Relaxed structures from a DFT study of interstitial N at the 1/2⟨111⟩ screw dislocation in W (Im-3m)

They can include metastable forms and reference structures, such as a clean host or a free molecule. Learned potentials proposed many of the starting structures, and made any amorphous part.

The defect in the dipole's cell (NW693), relaxed in PBEsol with the first 486 atoms held:
694
Lattice="27.0911 -24.573 1.3645 27.0911 24.573 -1.3645 0 0 8.1959" pbc="T T T"
W 27.739 21.22 -1.048
W 14.846 12.286 -0.56
W 38.057 12.286 -0.622
W 18.725 10.058 -0.394
W 34.188 10.056 -0.444
W 18.725 14.513 -0.394
W 34.188 14.516 -0.444
W 18.73 5.598 -0.292
W 22.596 7.825 -0.271
W 30.321 7.82 -0.297
W 26.46 10.053 -0.285
W 22.595 12.285 -0.315
W 30.324 12.285 -0.341
W 26.46 14.517 -0.285
W 22.596 16.746 -0.27
W 30.321 16.75 -0.297
W 26.457 5.587 -0.202
W 26.457 18.983 -0.201
W 30.312 21.222 -0.164
W 18.73 1.13 -0.056
W 9.648 3.382 -0.082
W 22.593 3.359 -0.137
W 26.447 1.117 -0.048
W 26.448 23.455 -0.047
W 9.663 7.834 0.073
W 18.719 -3.354 0.215
W 14.889 -1.138 0.218
W 13.558 5.616 0.33
W 13.552 10.061 0.293
W 4.501 -1.111 0.377
W 36.767 14.515 0.355
W 14.84 -5.6 0.491
W 8.349 1.134 0.536
W 17.436 7.83 0.506
W 17.432 12.285 0.46
W 32.9 12.285 0.502
W 32.897 16.749 0.546
W 4.494 3.365 0.618
W 21.306 10.056 0.584
W 29.036 10.053 0.603
W 25.172 12.285 0.616
W 21.306 14.514 0.584
W 29.035 14.518 0.603
W 13.577 1.143 0.677
W 17.444 3.369 0.681
W 21.307 5.595 0.679
W 29.031 5.586 0.688
W 25.172 7.822 0.658
W 25.172 16.748 0.659
W 29.031 18.985 0.689
W 10.966 -7.831 0.756
W 10.956 -3.378 0.835
W 25.167 3.355 0.781
W 25.166 21.217 0.783
W 21.302 1.125 0.865
W 29.02 1.113 0.852
W 8.365 5.604 0.854
W 7.092 -5.594 1.009
W 29.011 -3.359 1.044
W 17.446 -1.116 1.026
W 25.157 -1.118 0.955
W 25.147 -18.984 1.107
W 25.147 -5.588 1.108
W 21.292 -3.351 1.072
W 12.257 3.415 1.137
W 12.257 7.837 1.137
W 32.874 -18.973 1.198
W 29.008 -16.746 1.177
W 25.144 -14.517 1.191
W 21.28 -12.286 1.248
W 29.009 -12.286 1.222
W 25.144 -10.054 1.192
W 21.283 -7.821 1.204
W 29.009 -7.825 1.177
W 7.067 -1.116 1.246
W 32.879 -14.514 1.3
W 32.879 -10.059 1.301
W 17.422 -5.593 1.263
W 16.141 10.059 1.327
W 35.477 12.286 1.317
W 17.416 -10.056 1.35
W 13.556 -3.378 1.437
W 3.211 1.126 1.408
W 16.149 5.603 1.419
W 35.476 16.746 1.351
W 13.547 -12.287 1.528
W 36.758 -12.287 1.467
W 13.547 -7.831 1.515
W 20.017 7.828 1.501
W 23.884 10.054 1.53
W 31.611 10.053 1.461
W 20.015 12.285 1.454
W 27.748 12.285 1.518
W 23.884 14.516 1.531
W 31.611 14.518 1.461
W 10.935 1.141 1.594
W 7.069 3.37 1.591
W 23.882 5.591 1.617
W 27.747 7.82 1.56
W 27.747 16.75 1.561
W 23.882 18.98 1.618
W 31.605 18.983 1.552
W 16.163 1.133 1.737
W 20.019 3.365 1.655
W 27.739 3.351 1.683
W 27.739 21.22 1.684
W 9.673 -5.6 1.781
W 23.876 1.121 1.778
W 27.728 -23.452 1.859
W 20.012 -1.111 1.896
W 27.729 -1.121 1.861
W 10.956 5.617 1.943
W 27.721 -18.98 2.021
W 27.722 -5.591 2.021
W 23.865 -3.352 1.955
W 23.857 -16.751 2.078
W 31.587 -16.744 2.137
W 27.72 -14.516 2.108
W 23.856 -12.286 2.12
W 27.72 -10.055 2.108
W 23.857 -7.821 2.079
W 31.587 -7.828 2.138
W 19.999 -5.588 2.088
W 5.793 -3.355 2.058
W 16.145 -3.365 2.138
W 9.624 -1.138 2.056
W 38.057 12.286 2.11
W 19.993 -14.518 2.177
W 31.589 -12.286 2.185
W 19.993 -10.054 2.177
W 1.929 -1.114 2.218
W 14.85 7.834 2.201
W 14.846 12.286 2.172
W 35.463 -14.513 2.311
W 16.127 -12.286 2.321
W 35.463 -10.06 2.311
W 16.128 -7.826 2.288
W 5.783 1.13 2.329
W 52.247 1.117 2.321
W 18.725 10.058 2.338
W 34.188 10.056 2.288
W 18.725 14.513 2.338
W 34.188 14.516 2.288
W 14.865 3.382 2.354
W 18.73 5.598 2.44
W 30.321 7.82 2.435
W 26.46 10.053 2.447
W 22.595 12.285 2.417
W 30.324 12.285 2.391
W 26.46 14.517 2.447
W 30.321 16.75 2.435
W 39.348 -12.287 2.501
W 12.256 -10.059 2.502
W 12.257 -5.603 2.502
W 12.258 -1.144 2.499
W 26.457 5.587 2.53
W 22.596 7.825 2.461
W 22.596 16.746 2.462
W 26.457 18.983 2.531
W 9.648 3.382 2.65
W 22.593 3.359 2.595
W 30.312 21.222 2.568
W 18.73 1.13 2.676
W 26.447 1.117 2.684
W 26.448 23.455 2.685
W 22.584 -1.114 2.787
W 9.663 7.834 2.805
W 26.437 -21.217 2.856
W 8.368 -3.366 2.867
W 18.719 -3.354 2.947
W 26.438 -3.355 2.857
W 30.297 -18.976 2.959
W 26.432 -16.749 2.979
W 22.568 -14.518 3.035
W 26.432 -12.285 3.023
W 22.568 -10.053 3.035
W 26.432 -7.823 2.98
W 22.573 -5.587 2.95
W 30.297 -5.596 2.959
W 14.889 -1.138 2.95
W 13.552 10.061 3.025
W 34.168 -16.743 3.132
W 30.298 -14.515 3.054
W 18.704 -12.286 3.137
W 30.298 -10.057 3.055
W 18.707 -7.823 3.093
W 4.501 -1.111 3.109
W 13.558 5.616 3.062
W 36.767 14.515 3.087
W 34.172 -12.286 3.178
W 14.84 -5.6 3.223
W 17.436 7.83 3.238
W 17.432 12.285 3.192
W 32.9 12.285 3.234
W 38.052 -14.512 3.345
W 14.837 -10.058 3.283
W 8.349 1.134 3.268
W 21.306 10.056 3.316
W 29.036 10.053 3.335
W 25.172 12.285 3.348
W 21.306 14.514 3.316
W 29.035 14.518 3.335
W 32.897 16.749 3.278
W 13.577 1.143 3.409
W 4.494 3.365 3.35
W 17.444 3.369 3.413
W 21.307 5.595 3.411
W 29.031 5.586 3.42
W 25.172 7.822 3.39
W 25.172 16.748 3.391
W 29.031 18.985 3.421
W 10.966 -7.831 3.488
W 25.167 3.355 3.513
W 25.166 21.217 3.515
W 10.956 -3.378 3.567
W 21.302 1.125 3.597
W 29.02 1.113 3.584
W 8.365 5.604 3.586
W 7.092 -5.594 3.741
W 25.157 -1.118 3.687
W 29.011 -21.213 3.774
W 25.147 -18.984 3.839
W 25.147 -5.588 3.84
W 21.292 -3.351 3.804
W 29.011 -3.359 3.776
W 17.446 -1.116 3.758
W 32.874 -18.973 3.93
W 29.008 -16.746 3.909
W 25.144 -14.517 3.923
W 25.144 -10.054 3.924
W 21.283 -7.821 3.936
W 29.009 -7.825 3.909
W 12.257 3.415 3.869
W 12.257 7.837 3.869
W 32.879 -14.514 4.032
W 21.28 -12.286 3.98
W 29.009 -12.286 3.954
W 32.879 -10.059 4.033
W 17.422 -5.593 3.995
W 7.067 -1.116 3.978
W 35.477 12.286 4.049
W 17.416 -10.056 4.082
W 3.211 1.126 4.14
W 16.141 10.059 4.059
W 35.476 16.746 4.083
W 36.758 -12.287 4.199
W 13.547 -7.831 4.247
W 13.556 -3.378 4.169
W 16.149 5.603 4.151
W 20.017 7.828 4.233
W 31.611 10.053 4.193
W 20.015 12.285 4.186
W 31.611 14.518 4.193
W 13.547 -12.287 4.26
W 10.935 1.141 4.326
W 7.069 3.37 4.323
W 23.882 5.591 4.349
W 27.747 7.82 4.292
W 23.884 10.054 4.262
W 27.748 12.285 4.25
W 23.884 14.516 4.263
W 27.747 16.75 4.293
W 31.605 18.983 4.283
W 20.019 3.365 4.387
W 27.739 3.351 4.415
W 23.882 18.98 4.35
W 27.739 21.22 4.416
W 9.673 -5.6 4.513
W 16.163 1.133 4.469
W 23.876 1.121 4.51
W 27.728 -23.452 4.591
W 20.012 -1.111 4.628
W 27.729 -1.121 4.593
W 23.865 -3.352 4.687
W 10.956 5.617 4.675
W 27.721 -18.98 4.753
W 23.857 -16.751 4.81
W 27.72 -14.516 4.84
W 27.72 -10.055 4.84
W 23.857 -7.821 4.811
W 19.999 -5.588 4.82
W 27.722 -5.591 4.753
W 5.793 -3.355 4.79
W 9.624 -1.138 4.788
W 38.057 12.286 4.842
W 31.587 -16.744 4.869
W 19.993 -14.518 4.909
W 23.856 -12.286 4.852
W 31.589 -12.286 4.917
W 19.993 -10.054 4.909
W 31.587 -7.828 4.87
W 16.145 -3.365 4.87
W 14.85 7.834 4.933
W 14.846 12.286 4.904
W 35.463 -14.513 5.043
W 35.463 -10.06 5.043
W 16.128 -7.827 5.02
W 1.929 -1.114 4.95
W 34.188 10.056 5.02
W 34.188 14.516 5.02
W 16.127 -12.286 5.053
W 5.783 1.13 5.061
W 52.247 1.117 5.053
W 14.865 3.382 5.086
W 18.725 10.058 5.07
W 22.595 12.285 5.149
W 30.324 12.285 5.123
W 18.725 14.513 5.07
W 39.348 -12.287 5.233
W 12.256 -10.059 5.234
W 12.257 -5.603 5.234
W 12.258 -1.144 5.231
W 18.73 5.598 5.172
W 22.596 7.825 5.193
W 30.321 7.82 5.167
W 26.46 10.053 5.179
W 26.46 14.517 5.179
W 22.596 16.746 5.194
W 30.321 16.75 5.167
W 22.593 3.359 5.327
W 26.457 5.587 5.262
W 26.457 18.983 5.263
W 30.312 21.222 5.3
W 18.73 1.13 5.408
W 26.447 1.117 5.416
W 9.648 3.382 5.382
W 26.448 23.455 5.417
W 22.584 -1.114 5.519
W 9.663 7.834 5.537
W 26.437 -21.217 5.588
W 8.368 -3.366 5.599
W 26.438 -3.355 5.589
W 30.297 -18.976 5.691
W 26.432 -16.749 5.711
W 26.432 -7.823 5.712
W 22.573 -5.587 5.682
W 30.297 -5.596 5.691
W 18.719 -3.354 5.679
W 14.889 -1.138 5.682
W 22.568 -14.518 5.767
W 30.298 -14.515 5.786
W 26.432 -12.285 5.755
W 22.568 -10.053 5.767
W 30.298 -10.057 5.786
W 18.707 -7.823 5.825
W 4.501 -1.111 5.841
W 13.558 5.616 5.794
W 13.552 10.061 5.757
W 36.767 14.515 5.819
W 34.168 -16.743 5.864
W 18.704 -12.286 5.869
W 34.172 -12.286 5.91
W 17.432 12.285 5.924
W 14.837 -10.058 6.015
W 14.84 -5.6 5.955
W 8.349 1.134 6
W 17.436 7.83 5.97
W 21.306 10.056 6.048
W 32.9 12.285 5.966
W 21.306 14.514 6.048
W 32.897 16.749 6.01
W 38.052 -14.512 6.077
W 13.577 1.143 6.141
W 4.494 3.365 6.082
W 17.444 3.369 6.145
W 21.307 5.595 6.143
W 25.172 7.822 6.122
W 29.036 10.053 6.067
W 25.172 12.285 6.08
W 29.035 14.518 6.067
W 25.172 16.748 6.123
W 10.966 -7.831 6.22
W 25.167 3.355 6.245
W 29.031 5.586 6.152
W 29.031 18.985 6.153
W 25.166 21.217 6.247
W 10.956 -3.378 6.299
W 21.302 1.125 6.329
W 29.02 1.113 6.316
W 8.365 5.604 6.318
W 25.157 -1.118 6.419
W 29.011 -21.213 6.506
W 7.092 -5.594 6.473
W 21.292 -3.351 6.536
W 29.011 -3.359 6.508
W 17.446 -1.116 6.49
W 25.147 -18.984 6.571
W 29.008 -16.746 6.641
W 29.009 -7.825 6.641
W 25.147 -5.588 6.572
W 12.257 3.415 6.601
W 12.257 7.837 6.601
W 32.874 -18.973 6.662
W 25.144 -14.517 6.655
W 21.28 -12.286 6.712
W 29.009 -12.286 6.686
W 25.144 -10.054 6.655
W 21.283 -7.821 6.668
W 17.422 -5.593 6.727
W 7.067 -1.116 6.71
W 32.879 -14.514 6.764
W 17.416 -10.056 6.814
W 32.879 -10.059 6.765
W 16.141 10.059 6.791
W 35.477 12.286 6.781
W 35.476 16.746 6.815
W 36.758 -12.287 6.931
W 13.556 -3.378 6.901
W 3.211 1.126 6.872
W 16.149 5.603 6.883
W 31.611 10.053 6.925
W 20.015 12.285 6.918
W 31.611 14.518 6.926
W 13.547 -12.287 6.992
W 13.547 -7.831 6.979
W 20.017 7.828 6.965
W 27.747 7.82 7.024
W 23.884 10.054 6.994
W 27.748 12.285 6.982
W 23.884 14.516 6.995
W 27.747 16.75 7.025
W 31.605 18.983 7.016
W 10.935 1.141 7.058
W 7.069 3.37 7.055
W 20.019 3.365 7.119
W 27.739 3.351 7.147
W 23.882 5.591 7.081
W 23.882 18.98 7.082
W 9.673 -5.6 7.245
W 16.163 1.133 7.201
W 23.876 1.121 7.242
W 27.728 -23.452 7.323
W 27.729 -1.121 7.325
W 23.865 -3.352 7.419
W 20.012 -1.111 7.36
W 10.956 5.617 7.407
W 27.721 -18.98 7.485
W 23.857 -16.751 7.542
W 23.857 -7.821 7.543
W 27.722 -5.591 7.485
W 5.793 -3.355 7.522
W 9.624 -1.138 7.52
W 31.587 -16.744 7.601
W 19.993 -14.518 7.641
W 27.72 -14.516 7.572
W 23.856 -12.286 7.584
W 31.589 -12.286 7.649
W 19.993 -10.054 7.641
W 27.72 -10.055 7.572
W 31.587 -7.828 7.602
W 19.999 -5.588 7.552
W 16.145 -3.365 7.602
W 1.929 -1.114 7.682
W 14.85 7.834 7.665
W 35.463 -14.513 7.775
W 16.127 -12.286 7.785
W 35.463 -10.06 7.775
W 16.128 -7.827 7.752
W 5.783 1.13 7.793
W 52.247 1.117 7.785
W 14.865 3.382 7.819
W 39.348 -12.287 7.966
W 12.256 -10.059 7.966
W 12.257 -5.603 7.966
W 12.258 -1.144 7.963
W 26.437 -21.217 8.32
W 8.368 -3.366 8.331
W 26.438 -3.355 8.321
W 22.584 -1.114 8.251
W 30.297 -18.976 8.423
W 26.432 -16.749 8.443
W 26.432 -7.823 8.444
W 22.573 -5.587 8.414
W 30.297 -5.596 8.423
W 22.568 -14.518 8.499
W 30.298 -14.515 8.518
W 26.432 -12.285 8.487
W 22.568 -10.053 8.499
W 30.298 -10.057 8.519
W 34.168 -16.743 8.596
W 18.704 -12.286 8.601
W 34.172 -12.286 8.642
W 18.707 -7.823 8.557
W 14.837 -10.058 8.748
W 38.052 -14.512 8.809
W 29.011 -21.213 9.238
W 30.31 3.35 -0.158
W 44.518 5.602 -0.096
W 34.159 -3.371 0.229
W 37.985 -1.169 0.237
N 40.643 0.368 0.227
W 40.645 3.419 0.152
W 40.637 7.833 0.175
W 47.112 -3.368 0.265
W 43.288 -1.158 0.285
W 50.968 -1.123 0.406
W 36.766 10.058 0.365
W 47.113 1.11 0.52
W 36.755 5.604 0.466
W 38.051 -10.064 0.608
W 38.038 -5.622 0.553
W 32.895 7.823 0.555
W 32.878 3.352 0.714
W 47.093 5.592 0.724
W 21.308 18.975 0.669
W 41.938 -7.839 0.811
W 36.699 1.128 0.754
W 43.248 3.379 0.775
W 41.948 -3.39 0.886
W 43.219 7.832 0.937
W 45.822 -5.604 1.046
W 32.871 -1.132 0.975
W 39.347 10.06 1.149
W 21.285 -16.75 1.204
W 32.873 -5.6 1.198
W 49.686 -3.362 1.22
W 39.342 5.61 1.193
W 36.736 -3.381 1.269
W 45.829 -1.135 1.277
W 16.14 14.51 1.319
W 17.416 -14.515 1.356
W 36.752 -7.837 1.428
W 49.678 1.113 1.415
W 35.472 7.828 1.371
W 39.192 1.191 1.504
W 20.018 16.742 1.493
W 40.642 -10.063 1.649
W 42.015 1.21 1.602
W 35.445 3.364 1.55
W 45.819 3.359 1.58
W 31.602 5.588 1.562
W 40.643 -5.618 1.651
W 40.654 -1.185 1.734
W 31.588 1.11 1.756
W 44.526 -7.835 1.852
W 35.438 -1.136 1.93
W 41.932 5.607 1.893
W 41.928 10.06 1.928
W 23.867 -21.22 1.953
W 31.584 -3.366 1.987
W 44.535 -3.374 1.997
W 35.453 -5.605 2.212
W 48.397 -1.129 2.217
W 38.055 7.833 2.154
W 38.003 3.405 2.321
W 39.339 -3.411 2.444
W 44.563 1.122 2.381
W 48.388 3.352 2.435
W 34.175 5.594 2.404
W 39.344 -7.84 2.482
W 34.157 1.111 2.642
W 30.31 3.351 2.574
W 44.514 5.597 2.637
W 43.236 -5.609 2.736
W 30.301 -1.127 2.779
W 22.575 -18.985 2.95
W 40.631 3.387 2.885
W 40.637 7.834 2.907
W 34.158 -3.371 2.96
W 47.113 -3.369 2.997
W 38.026 -1.147 2.964
W 43.251 -1.129 3.009
W 18.709 -16.746 3.098
W 34.168 -7.831 3.13
W 50.968 -1.123 3.138
W 36.766 10.058 3.097
W 36.752 5.609 3.203
W 38.05 -10.064 3.34
W 38.042 -5.616 3.283
W 47.113 1.11 3.253
W 32.895 7.824 3.288
W 32.881 3.352 3.447
W 21.308 18.975 3.4
W 41.938 -7.839 3.541
W 36.712 1.127 3.491
W 43.244 3.377 3.517
W 47.092 5.591 3.457
W 41.945 -3.393 3.616
W 32.873 -1.133 3.708
W 43.218 7.83 3.669
W 45.823 -5.603 3.777
W 21.285 -16.75 3.936
W 32.873 -5.6 3.931
W 39.344 5.609 3.929
W 39.347 10.06 3.882
W 36.736 -3.381 4
W 49.685 -3.362 3.952
W 45.827 -1.136 4.009
W 17.416 -14.514 4.087
W 49.677 1.113 4.148
W 35.473 7.828 4.105
W 16.141 14.509 4.051
W 36.753 -7.836 4.16
W 39.289 1.15 4.188
W 20.017 16.742 4.225
W 41.991 1.141 4.301
W 35.45 3.363 4.283
W 45.818 3.358 4.311
W 31.603 5.587 4.294
W 40.642 -10.063 4.38
W 40.643 -5.623 4.382
W 40.649 -1.192 4.483
W 31.59 1.11 4.487
W 44.527 -7.835 4.582
W 41.93 5.607 4.621
W 23.867 -21.221 4.685
W 31.584 -3.366 4.718
W 44.538 -3.376 4.722
W 35.44 -1.138 4.657
W 41.927 10.059 4.66
W 35.454 -5.604 4.942
W 48.396 -1.13 4.948
W 38.056 7.833 4.885
W 38.031 3.374 5.047
W 44.55 1.115 5.105
W 34.177 5.592 5.136
W 39.344 -7.84 5.213
W 39.336 -3.413 5.169
W 48.386 3.351 5.166
W 30.31 3.35 5.306
W 34.156 1.111 5.373
W 44.517 5.601 5.368
W 43.242 -5.62 5.465
W 30.302 -1.126 5.511
W 40.649 3.369 5.626
W 40.637 7.834 5.639
W 22.575 -18.985 5.682
W 34.158 -3.372 5.692
W 47.112 -3.369 5.729
W 43.253 -1.154 5.75
W 38.021 -1.143 5.703
W 18.708 -16.747 5.829
W 36.766 10.058 5.829
W 34.167 -7.832 5.862
W 50.968 -1.123 5.871
W 36.758 5.599 5.932
W 38.042 -5.616 6.015
W 47.106 1.109 5.984
W 32.895 7.823 6.02
W 38.051 -10.064 6.072
W 21.309 18.974 6.133
W 36.711 1.129 6.218
W 32.881 3.352 6.178
W 43.253 3.38 6.24
W 47.093 5.592 6.188
W 41.939 -7.842 6.274
W 41.958 -3.434 6.342
W 32.872 -1.133 6.439
W 43.219 7.831 6.4
W 45.822 -5.604 6.509
W 39.347 10.06 6.613
W 21.284 -16.749 6.668
W 32.873 -5.6 6.662
W 36.736 -3.385 6.727
W 49.685 -3.362 6.684
W 45.828 -1.134 6.736
W 39.343 5.605 6.653
W 17.416 -14.515 6.819
W 35.473 7.827 6.836
W 16.14 14.51 6.784
W 36.752 -7.838 6.891
W 49.678 1.113 6.879
W 39.288 1.152 6.936
W 42.045 1.123 7.011
W 35.454 3.361 7.014
W 45.818 3.357 7.042
W 31.603 5.587 7.026
W 20.017 16.742 6.958
W 40.642 -10.064 7.113
W 40.641 -5.629 7.114
W 40.629 -1.305 7.16
W 31.589 1.11 7.219
W 44.527 -7.836 7.316
W 23.867 -21.22 7.418
W 35.441 -1.137 7.388
W 41.932 5.608 7.352
W 41.927 10.06 7.392
W 31.584 -3.366 7.45
W 44.538 -3.378 7.458
W 38.055 7.832 7.617
W 35.453 -5.606 7.675
W 48.397 -1.129 7.68
W 44.549 1.116 7.845
W 38.035 3.376 7.777
W 39.343 -7.844 7.946
W 39.33 -3.427 7.909
W 48.387 3.351 7.898
W 34.177 5.592 7.867
W 34.15 1.111 8.104
W 43.24 -5.615 8.203
W 30.301 -1.126 8.243
W 22.575 -18.985 8.414
W 18.708 -16.746 8.562
W 34.167 -7.832 8.594
